Relaxed surfaces of Rb2SeWO6 (Pnma)

Miller indices refer to the conventional cell with roughly a = 7.6 Å, b = 6.4 Å, c = 14.7 Å. A slab's termination, or an adsorbate's site, needn't be the most stable one. Unless it was free, the lattice is the bulk crystal's, which may come from another functional.

A (001) slab (24 O, 8 Rb, 4 Se and 4 W atoms), relaxed in r2SCAN:
40
Lattice="6.3006 0 0 0 7.6055 0 0 0 30.4474" pbc="T T F"
O 1.575 5.649 7.933
Rb 4.725 6.437 8.625
Se 1.575 4.298 8.858
O 0.32 4.544 10.06
O 2.83 4.544 10.06
O 0.149 0.382 10.279
O 3.001 0.382 10.279
Rb 4.725 2.557 11.066
W 1.575 0.628 11.269
O 1.575 2.483 11.292
W 1.575 4.432 11.851
O 1.575 6.295 11.866
Rb 4.725 6.373 12.361
O 0.175 4.18 12.885
O 2.975 4.18 12.885
O 0.319 0.791 13.099
O 2.831 0.791 13.099
Se 1.575 0.568 14.271
Rb 4.725 2.86 14.811
O 1.575 1.925 15.212
O 4.725 5.681 15.235
Rb 1.575 4.745 15.636
Se 4.725 7.037 16.176
O 3.47 6.814 17.348
O 5.981 6.814 17.348
O 3.326 3.425 17.563
O 6.125 3.425 17.563
Rb 1.575 1.232 18.086
O 4.725 1.311 18.581
W 4.725 3.174 18.596
O 4.725 5.123 19.155
W 4.725 6.978 19.178
Rb 1.575 5.048 19.381
O 3.299 7.223 20.168
O 6.152 7.223 20.168
O 3.47 3.062 20.388
O 5.981 3.062 20.388
Se 4.725 3.307 21.589
Rb 1.575 1.169 21.823
O 4.725 1.956 22.515

A (001) slab (24 O, 8 Rb, 4 Se and 4 W atoms), relaxed in r2SCAN with the first 18 atoms held:
40
Lattice="6.3006 0 0 0 7.6055 0 0 0 30.8818" pbc="T T F"
O 4.725 5.1 12.347
W 4.725 6.962 12.315
Rb 1.575 5.033 12.731
O 3.325 7.227 13.336
O 6.126 7.227 13.336
O 3.472 2.994 13.554
O 5.979 2.994 13.554
Se 4.725 3.229 14.732
Rb 1.575 0.952 15.205
O 1.575 5.727 15.639
O 4.725 1.879 15.677
Rb 4.725 6.654 16.112
Se 1.575 4.377 16.585
O 0.321 4.611 17.762
O 2.829 4.611 17.762
O 0.175 0.378 17.98
O 2.976 0.378 17.98
Rb 4.725 2.572 18.585
Rb 4.725 2.949 8.304
O 4.725 5.642 8.37
Rb 1.575 5.081 9.227
Se 4.725 7.024 9.291
O 3.461 6.817 10.447
O 5.99 6.817 10.447
O 3.319 3.391 10.732
O 6.132 3.391 10.732
Rb 1.575 1.274 11.699
O 4.725 1.282 11.703
W 4.725 3.152 11.803
W 1.575 0.463 19.037
O 1.575 2.473 19.001
W 1.575 4.283 19.62
O 1.575 6.278 19.573
O 0.169 4.192 20.625
O 2.981 4.192 20.625
O 0.326 0.845 20.8
O 2.824 0.845 20.8
Rb 4.725 6.299 20.931
Se 1.575 0.938 21.998
O 1.575 2.385 22.724

A (011) slab (48 O, 16 Rb, 8 Se and 8 W atoms), relaxed in r2SCAN:
80
Lattice="7.6055 0 0 0 15.818 0 0 0 26.9008" pbc="T T F"
Rb 6.407 6.848 8.028
Rb 5.001 14.757 8.028
O 0.544 4.549 8.724
O 3.259 12.458 8.724
O 5.592 1.824 8.849
O 4.682 4.421 8.777
O 5.816 9.733 8.849
O 6.727 12.33 8.777
Rb 0.784 1.517 9.211
Rb 3.019 9.426 9.211
Se 4.351 2.811 9.325
Se 7.057 10.72 9.325
O 4.337 7.047 9.913
O 7.071 14.956 9.913
O 0.836 7.124 9.993
O 2.967 15.033 9.993
W 0.751 4.961 10.405
W 3.052 12.87 10.405
O 2.609 4.98 10.474
O 1.194 12.889 10.474
O 6.411 5.462 10.64
O 4.998 13.371 10.64
W 4.536 5.473 10.663
W 6.872 13.382 10.663
O 4.673 3.243 10.976
O 6.736 11.152 10.976
O 0.492 3.461 11.289
O 3.311 11.37 11.289
Se 0.594 7.7 11.616
Se 3.209 15.609 11.616
O 1.861 0.68 11.967
O 1.941 8.589 11.967
Rb 6.617 1.092 12.308
O 0.871 6.144 12.315
Rb 4.791 9.001 12.308
O 2.932 14.053 12.315
O 4.329 5.742 12.389
O 7.079 13.651 12.389
Rb 2.704 3.292 13.126
Rb 1.099 11.201 13.126
Rb 6.507 4.617 13.775
Rb 4.902 12.526 13.775
O 0.526 2.167 14.512
O 3.277 10.076 14.512
O 4.674 1.765 14.586
Rb 2.815 6.817 14.593
O 6.735 9.674 14.586
Rb 0.988 14.726 14.593
O 5.664 7.229 14.934
O 5.744 15.138 14.934
Se 4.397 0.209 15.285
Se 7.012 8.118 15.285
O 4.294 4.448 15.611
O 7.114 12.357 15.611
O 0.87 4.666 15.925
O 2.933 12.575 15.925
W 0.733 2.436 16.237
W 3.069 10.345 16.237
O 2.608 2.447 16.261
O 1.195 10.356 16.261
O 6.412 2.929 16.427
O 4.997 10.838 16.427
W 4.554 2.948 16.496
W 6.855 10.857 16.496
O 4.639 0.785 16.908
O 6.77 8.694 16.908
O 0.534 0.862 16.988
O 3.268 8.771 16.988
Se 0.549 5.098 17.576
Se 3.254 13.007 17.576
Rb 4.587 6.392 17.69
Rb 6.822 14.301 17.69
O 0.879 3.488 18.124
O 1.789 6.085 18.051
O 2.924 11.397 18.124
O 2.014 13.994 18.051
O 4.347 3.361 18.177
O 7.061 11.27 18.177
Rb 2.605 1.061 18.873
Rb 1.198 8.97 18.873
